Relaxed point defects in NaW2AsO9 (P212121)

Each is one defect in a periodic cell, named by the atoms that it adds and removes. Nearby atoms may have rearranged, and its site needn't be the most stable one. Unless it was free, the lattice is the bulk crystal's, which may come from another functional.

N in place of one O atom (As8NNa8O71W16, charge -1), loosely relaxed in r2SCAN:
104
Lattice="9.8204 0 0 4.9102 -8.6917 0 0 0 -16.6148" pbc="T T T"
O 8.138 -6.09 -16.238
O 13.032 -6.08 -16.249
O 5.987 -4.353 -16.135
O 10.891 -4.339 -16.141
W 9.179 -7.691 -15.898
W 13.959 -7.706 -15.806
O 5.579 -0.236 -15.298
O 0.657 -0.244 -15.249
O 2.712 -2.177 -14.98
O 7.668 -2.188 -14.996
Na 4.072 -4.181 -14.791
Na 8.931 -4.196 -14.818
O 8.002 -8.22 -14.467
O 12.871 -8.181 -14.444
O 4.988 -6.326 -14.319
O 9.897 -6.346 -14.334
W 1.924 -0.954 -14.064
W 6.724 -1.117 -14.022
N 5.473 -2.28 -13.391
O 10.369 -2.212 -13.375
As 5.55 -6.72 -12.797
As 10.466 -6.748 -12.813
O 10.867 -8.358 -12.572
O 5.997 -8.328 -12.568
O 6.852 -5.653 -12.52
O 11.764 -5.682 -12.52
O 2.949 -1.342 -12.396
O 7.944 -1.256 -12.418
O 3.77 -4.019 -12.316
O 8.732 -3.969 -12.349
As 4.273 -2.407 -12.144
As 9.202 -2.361 -12.14
O 9.301 -6.53 -11.571
O 4.403 -6.554 -11.535
W 7.927 -5.309 -10.877
W 12.824 -5.332 -10.863
O 4.788 -2.05 -10.578
O 9.778 -2.01 -10.605
O 6.728 -3.89 -10.45
O 11.641 -3.914 -10.421
Na 10.687 -8.589 -10.17
Na 5.804 -8.556 -10.142
O 12.012 -6.576 -9.986
O 7.132 -6.541 -9.975
O 9.155 -4.598 -9.66
O 4.244 -4.634 -9.635
W 5.582 -3.334 -9.04
W 10.505 -3.318 -9.02
O 3.849 -0.027 -8.783
O 8.748 -0.02 -8.8
O 1.69 -1.751 -8.67
O 6.588 -1.749 -8.685
O 4.142 -2.597 -7.927
O 9.043 -2.588 -7.948
O 6.296 -4.316 -7.823
O 11.193 -4.312 -7.799
W 3.144 -1.03 -7.58
W 8.032 -1.022 -7.603
O 6.707 -8.431 -6.955
O 11.612 -8.421 -6.957
O 4.668 -6.494 -6.643
O 9.576 -6.487 -6.645
Na 3.353 -4.471 -6.479
Na 8.248 -4.474 -6.478
O 9.185 -0.455 -6.176
O 4.284 -0.449 -6.159
O 2.393 -2.326 -6.016
O 7.295 -2.324 -6.031
W 5.458 -7.736 -5.75
W 10.372 -7.718 -5.743
O 6.845 -6.497 -5.062
O 11.758 -6.488 -5.054
As 1.819 -1.969 -4.481
As 6.735 -1.959 -4.495
O 1.379 -0.351 -4.269
O 6.295 -0.344 -4.27
O 5.425 -3.017 -4.242
O 10.331 -3.02 -4.23
O 4.396 -7.377 -4.091
O 9.308 -7.365 -4.087
O 3.548 -4.698 -4.056
O 8.443 -4.701 -4.053
As 7.996 -6.309 -3.813
As 12.921 -6.305 -3.813
O 2.993 -2.144 -3.257
O 7.897 -2.135 -3.264
W 4.393 -3.388 -2.555
W 9.267 -3.394 -2.54
O 7.418 -6.695 -2.295
O 12.359 -6.68 -2.286
O 10.487 -4.787 -2.169
O 5.56 -4.789 -2.148
Na 1.517 -0.13 -1.786
Na 6.497 -0.138 -1.816
O 5.177 -2.132 -1.676
O 10.051 -2.144 -1.651
O 3.126 -4.06 -1.362
O 8.043 -4.098 -1.371
W 6.669 -5.426 -0.673
W 11.612 -5.35 -0.71
O 8.431 -8.663 -0.487
O 13.318 -8.678 -0.455
O 5.655 -6.921 -0.352
O 10.566 -6.899 -0.403

N in place of one O atom (As8NNa8O71W16, charge +1), loosely relaxed in r2SCAN:
104
Lattice="9.8204 0 0 4.9102 -8.6917 0 0 0 -16.6148" pbc="T T T"
O 8.127 -6.062 -16.271
O 13.096 -6.052 -16.323
O 5.943 -4.377 -16.193
O 10.883 -4.431 -16.098
W 14.077 -7.637 -15.983
W 9.015 -7.541 -15.816
O 0.527 -0.275 -15.211
O 7.89 -2.155 -14.864
O 2.639 -2.108 -14.939
Na 3.98 -4.15 -14.85
Na 9.008 -4.223 -14.738
O 5.311 -0.713 -14.68
O 12.719 -8.128 -14.626
O 7.825 -8.11 -14.453
O 4.959 -6.353 -14.367
O 9.938 -6.522 -14.27
W 1.826 -0.912 -14.016
N 5.293 -1.963 -13.901
W 7.097 -0.981 -13.897
O 10.375 -2.221 -13.279
As 5.553 -6.687 -12.836
As 10.555 -6.761 -12.722
O 5.836 -8.328 -12.558
O 6.934 -5.724 -12.565
O 11.756 -5.56 -12.584
O 3.878 -3.797 -12.455
O 11.135 -8.311 -12.414
O 2.929 -1.143 -12.376
O 8.843 -4.076 -12.332
As 4.299 -2.167 -12.263
O 7.901 -1.454 -12.246
As 9.271 -2.485 -12.02
O 4.407 -6.378 -11.626
O 9.355 -6.606 -11.517
W 7.946 -5.359 -10.853
W 3.025 -5.177 -10.935
O 4.971 -1.907 -10.737
O 6.797 -3.906 -10.511
O 11.621 -3.809 -10.485
O 9.742 -2.018 -10.5
Na 5.85 -8.574 -10.105
Na 10.748 -8.464 -10.024
O 7.114 -6.569 -9.967
O 12.099 -6.429 -10.028
O 4.264 -4.471 -9.752
O 9.187 -4.653 -9.634
W 5.644 -3.256 -9.111
W 10.52 -3.359 -8.977
O 8.708 -8.661 -8.8
O 6.67 -1.724 -8.734
O 8.834 -0.036 -8.723
O 1.695 -1.778 -8.645
O 4.195 -2.53 -8.006
O 6.296 -4.289 -7.91
O 9.083 -2.631 -7.884
O 11.285 -4.373 -7.828
W 3.145 -1.016 -7.608
W 8.087 -1.041 -7.555
O 11.61 -8.462 -6.973
O 6.675 -8.447 -6.937
O 4.653 -6.505 -6.654
O 9.57 -6.525 -6.653
Na 3.422 -4.466 -6.504
Na 8.19 -4.539 -6.505
O 4.266 -0.48 -6.164
O 9.159 -0.472 -6.097
O 2.389 -2.351 -6.029
O 7.26 -2.378 -6.031
W 10.374 -7.756 -5.764
W 5.451 -7.722 -5.741
O 11.738 -6.53 -5.064
O 6.839 -6.508 -5.049
As 1.786 -1.964 -4.525
As 6.704 -2.006 -4.499
O 1.334 -0.368 -4.254
O 6.279 -0.393 -4.27
O 5.399 -3.066 -4.194
O 10.357 -3.085 -4.213
O 9.304 -7.426 -4.092
O 4.391 -7.342 -4.069
O 8.47 -4.739 -4.069
O 3.455 -4.691 -4.05
As 8.021 -6.346 -3.826
As 12.879 -6.317 -3.817
O 7.886 -2.191 -3.269
O 2.951 -2.095 -3.263
W 4.239 -3.355 -2.584
W 9.264 -3.413 -2.589
O 7.445 -6.697 -2.292
O 12.27 -6.696 -2.3
O 5.424 -4.875 -2.195
O 10.351 -4.886 -2.071
Na 1.649 -0.194 -1.815
Na 6.431 -0.166 -1.844
O 10.079 -2.206 -1.677
O 5.105 -2.209 -1.641
O 3.026 -4.094 -1.395
O 7.947 -4.09 -1.4
W 6.591 -5.32 -0.855
W 11.55 -5.449 -0.693
O 13.36 -8.65 -0.55
O 5.731 -6.981 -0.386
O 3.593 -0.011 -0.357
O 10.644 -7.06 -0.192

N in place of one O atom (As8NNa8O71W16, charge +3), loosely relaxed in r2SCAN:
104
Lattice="9.8204 0 0 4.9102 -8.6917 0 0 0 -16.6148" pbc="T T T"
O 13.031 -6.129 -16.326
O 8.114 -6.168 -16.241
O 6.01 -4.384 -16.19
O 10.863 -4.449 -16.156
W 4.316 -7.563 -16.027
W 9.053 -7.699 -15.846
Na 3.796 -3.919 -15.659
O 0.709 -0.264 -15.252
O 7.721 -2.193 -15.21
O 5.551 -0.409 -15.214
Na 8.906 -4.286 -14.836
O 2.745 -2.134 -14.725
O 12.993 -8.198 -14.465
O 5.017 -6.321 -14.446
O 8.013 -8.19 -14.325
O 9.928 -6.405 -14.271
W 7.035 -0.938 -14.274
W 1.819 -0.881 -13.975
O 5.26 -3.534 -13.385
N 5.516 -2.392 -13.328
O 10.358 -2.14 -13.218
As 5.522 -6.628 -12.887
As 10.267 -6.772 -12.691
O 10.564 -8.561 -12.59
O 5.804 -8.257 -12.555
O 6.888 -5.654 -12.61
O 7.736 -1.496 -12.502
O 11.747 -6.073 -12.315
O 8.781 -4.063 -12.348
O 2.909 -1.048 -12.155
As 9.133 -2.44 -12.072
As 4.561 -1.2 -11.936
O 4.372 -6.148 -11.717
O 9.151 -6.665 -11.439
W 7.766 -5.247 -10.836
W 12.752 -5.351 -10.723
O 11.418 -4.059 -10.598
O 6.611 -3.792 -10.584
O 9.592 -2.018 -10.53
O 5.004 -1.482 -10.381
Na 5.888 -8.62 -10.095
O 6.918 -6.468 -9.985
O 4.131 -4.267 -9.893
O 12.323 -6.515 -9.553
O 9.002 -4.619 -9.614
Na 10.738 -8.122 -9.193
W 10.461 -3.369 -9.01
W 5.607 -3.204 -9.014
O 8.541 -8.593 -8.74
O 1.721 -1.875 -8.749
O 6.762 -1.841 -8.614
O 8.91 -0.094 -8.62
O 4.183 -2.505 -7.96
O 6.176 -4.391 -7.933
O 11.241 -4.427 -7.917
O 9.146 -2.672 -7.806
W 3.066 -1.005 -7.553
W 8.164 -1.077 -7.433
O 11.592 -8.53 -6.989
O 6.558 -8.537 -6.934
O 9.642 -6.55 -6.704
O 4.622 -6.535 -6.586
Na 8.145 -4.603 -6.55
Na 3.313 -4.538 -6.468
O 4.214 -0.451 -6.169
O 2.368 -2.378 -6.035
O 7.281 -2.447 -5.995
O 9.12 -0.492 -5.956
W 10.395 -7.768 -5.753
W 5.456 -7.715 -5.664
O 11.817 -6.597 -5.094
O 6.892 -6.541 -5.084
As 1.822 -1.982 -4.506
As 6.687 -2.045 -4.488
O 6.245 -0.437 -4.284
O 5.404 -3.116 -4.176
O 10.333 -3.052 -4.234
O 1.404 -0.378 -4.239
O 9.354 -7.375 -4.115
O 8.44 -4.704 -4.083
O 4.448 -7.359 -3.998
O 3.461 -4.736 -4.022
As 12.899 -6.36 -3.797
As 8.051 -6.32 -3.832
O 2.962 -2.179 -3.246
O 7.856 -2.173 -3.223
W 4.286 -3.421 -2.557
W 9.267 -3.354 -2.625
O 12.263 -6.763 -2.303
O 7.497 -6.697 -2.303
O 5.51 -4.879 -2.166
O 10.386 -4.87 -2.168
Na 1.596 -0.161 -1.858
Na 6.514 -0.258 -1.809
O 10.104 -2.188 -1.691
O 5.094 -2.239 -1.605
O 8.037 -4.101 -1.367
O 3.076 -4.166 -1.347
W 11.467 -5.473 -0.784
W 6.716 -5.328 -0.825
O 5.731 -6.994 -0.461
O 8.484 -0.011 -0.459
O 3.43 -0.077 -0.354
O 10.562 -7.053 -0.311

N in place of one O atom (As8NNa8O71W16, atomic moments summing to 0.7 μB), loosely relaxed in r2SCAN:
104
Lattice="9.8204 0 0 4.9102 -8.6917 0 0 0 -16.6148" pbc="T T T"
O 13.04 -6.083 -16.251
O 8.128 -6.089 -16.243
O 5.967 -4.356 -16.14
O 10.889 -4.357 -16.142
W 14.017 -7.652 -15.862
W 9.138 -7.64 -15.907
O 5.609 -0.252 -15.279
O 0.679 -0.228 -15.267
O 2.671 -2.194 -14.97
O 7.656 -2.214 -14.945
Na 4.001 -4.187 -14.805
Na 8.957 -4.21 -14.794
O 8.038 -8.249 -14.462
O 12.943 -8.189 -14.426
O 4.989 -6.316 -14.324
O 9.905 -6.35 -14.33
W 6.826 -0.976 -14.08
W 1.902 -0.948 -14.067
N 5.353 -2.182 -13.468
O 10.328 -2.177 -13.373
As 5.546 -6.708 -12.797
As 10.462 -6.734 -12.8
O 5.998 -8.318 -12.58
O 10.893 -8.349 -12.582
O 11.762 -5.674 -12.505
O 6.847 -5.642 -12.519
O 8.75 -3.994 -12.35
O 2.938 -1.337 -12.387
O 7.851 -1.347 -12.393
O 3.834 -4.027 -12.316
As 4.239 -2.402 -12.095
As 9.184 -2.38 -12.125
O 9.291 -6.553 -11.566
O 4.392 -6.557 -11.542
W 7.923 -5.313 -10.864
W 12.825 -5.336 -10.84
O 4.797 -2.032 -10.56
O 9.764 -2.006 -10.602
O 6.726 -3.892 -10.446
O 11.651 -3.904 -10.434
Na 10.699 -8.578 -10.138
Na 5.801 -8.549 -10.131
O 12.019 -6.572 -9.956
O 7.13 -6.547 -9.967
O 9.16 -4.602 -9.663
O 4.248 -4.637 -9.625
W 5.592 -3.342 -9.012
W 10.508 -3.32 -9.018
O 3.857 -0.029 -8.775
O 8.745 -0.02 -8.797
O 1.701 -1.758 -8.673
O 6.598 -1.762 -8.673
O 4.15 -2.602 -7.918
O 9.055 -2.589 -7.945
O 6.308 -4.333 -7.809
O 11.196 -4.324 -7.808
W 3.146 -1.029 -7.577
W 8.041 -1.022 -7.596
O 6.709 -8.437 -6.952
O 11.613 -8.432 -6.951
O 4.668 -6.499 -6.651
O 9.572 -6.498 -6.649
Na 3.341 -4.49 -6.489
Na 8.268 -4.481 -6.484
O 9.19 -0.46 -6.17
O 4.282 -0.461 -6.148
O 2.387 -2.341 -6.014
O 7.304 -2.337 -6.018
W 5.459 -7.733 -5.753
W 10.369 -7.724 -5.746
O 6.844 -6.503 -5.056
O 11.752 -6.491 -5.055
As 1.804 -1.97 -4.491
As 6.728 -1.959 -4.496
O 1.371 -0.357 -4.262
O 6.295 -0.348 -4.26
O 5.417 -3.019 -4.23
O 10.325 -3.034 -4.22
O 4.393 -7.38 -4.093
O 9.31 -7.369 -4.083
O 3.541 -4.701 -4.054
O 8.436 -4.7 -4.046
As 8 -6.313 -3.814
As 12.917 -6.31 -3.818
O 2.969 -2.148 -3.251
O 7.88 -2.144 -3.247
W 4.358 -3.369 -2.575
W 9.252 -3.381 -2.555
O 7.422 -6.685 -2.289
O 12.35 -6.679 -2.289
O 5.536 -4.796 -2.152
O 10.447 -4.81 -2.153
Na 1.546 -0.135 -1.808
Na 6.484 -0.129 -1.824
O 10.058 -2.153 -1.66
O 5.16 -2.141 -1.679
O 3.111 -4.076 -1.364
O 8.025 -4.09 -1.358
W 6.652 -5.376 -0.721
W 11.593 -5.351 -0.735
O 8.435 -8.661 -0.479
O 13.323 -8.664 -0.448
O 5.671 -6.928 -0.365
O 10.588 -6.934 -0.37

N in place of one O atom (As8NNa8O71W16, charge +2, atomic moments summing to 0.8 μB), loosely relaxed in r2SCAN:
104
Lattice="9.8204 0 0 4.9102 -8.6917 0 0 0 -16.6148" pbc="T T T"
O 12.991 -6.15 -16.291
O 8.102 -6.155 -16.226
O 5.997 -4.368 -16.212
O 10.849 -4.413 -16.143
W 14.082 -7.605 -15.995
W 9.078 -7.714 -15.854
Na 3.871 -4.065 -15.354
O 5.567 -0.324 -15.269
O 0.68 -0.267 -15.248
O 7.647 -2.253 -15.145
Na 8.867 -4.313 -14.796
O 2.712 -2.138 -14.794
O 12.947 -8.236 -14.476
O 8.008 -8.198 -14.354
O 4.989 -6.309 -14.444
O 9.917 -6.4 -14.254
W 6.954 -0.995 -14.225
W 1.829 -0.896 -13.994
O 5.174 -3.519 -13.461
N 5.464 -2.321 -13.348
O 10.402 -2.174 -13.227
As 5.531 -6.621 -12.9
As 10.301 -6.792 -12.688
O 10.567 -8.563 -12.571
O 5.784 -8.254 -12.571
O 6.943 -5.705 -12.63
O 7.862 -1.365 -12.489
O 8.756 -4.016 -12.354
O 11.783 -6.072 -12.34
O 2.898 -1.044 -12.18
As 9.159 -2.402 -12.081
As 4.557 -1.279 -12.003
O 4.421 -6.102 -11.71
O 9.213 -6.624 -11.418
W 7.773 -5.243 -10.873
W 12.767 -5.366 -10.723
O 11.456 -4.062 -10.594
O 6.609 -3.811 -10.588
O 9.666 -2.024 -10.538
O 4.925 -1.556 -10.418
Na 5.948 -8.643 -10.133
O 6.939 -6.467 -10.008
O 4.139 -4.32 -9.822
O 12.306 -6.569 -9.607
O 9.015 -4.595 -9.638
Na 10.729 -8.215 -9.286
W 10.45 -3.377 -9.019
W 5.605 -3.193 -9.034
O 8.543 -8.606 -8.729
O 1.728 -1.884 -8.726
O 6.752 -1.801 -8.66
O 8.924 -0.087 -8.635
O 11.231 -4.435 -7.922
O 6.227 -4.349 -7.941
O 4.2 -2.508 -7.938
O 9.138 -2.663 -7.821
W 8.155 -1.064 -7.456
W 3.064 -1.022 -7.546
O 11.594 -8.511 -7.003
O 6.57 -8.543 -6.916
O 9.631 -6.531 -6.685
O 4.642 -6.531 -6.582
Na 8.15 -4.586 -6.533
Na 3.318 -4.527 -6.466
O 4.225 -0.447 -6.163
O 2.381 -2.377 -6.01
O 7.273 -2.426 -6.012
O 9.117 -0.487 -5.974
W 10.392 -7.764 -5.757
W 5.457 -7.723 -5.655
O 11.82 -6.595 -5.089
O 6.894 -6.546 -5.076
As 1.823 -1.99 -4.479
As 6.672 -2.036 -4.501
O 6.254 -0.421 -4.291
O 5.382 -3.099 -4.206
O 10.313 -3.033 -4.231
O 1.403 -0.38 -4.227
O 9.36 -7.373 -4.106
O 8.44 -4.712 -4.073
O 4.443 -7.365 -3.996
O 3.468 -4.735 -4.012
As 12.898 -6.357 -3.788
As 8.049 -6.329 -3.822
O 2.952 -2.201 -3.218
O 7.834 -2.183 -3.237
W 9.249 -3.352 -2.612
W 4.318 -3.437 -2.536
O 12.27 -6.75 -2.291
O 7.482 -6.716 -2.299
O 5.534 -4.873 -2.178
O 10.429 -4.822 -2.179
Na 1.561 -0.153 -1.828
Na 6.492 -0.229 -1.819
O 10.056 -2.164 -1.676
O 5.129 -2.218 -1.634
O 8.044 -4.124 -1.374
O 3.114 -4.154 -1.304
W 6.719 -5.363 -0.788
W 11.482 -5.424 -0.766
O 8.46 -0.016 -0.486
O 5.687 -6.979 -0.425
O 10.525 -6.988 -0.353
O 3.436 -0.06 -0.38
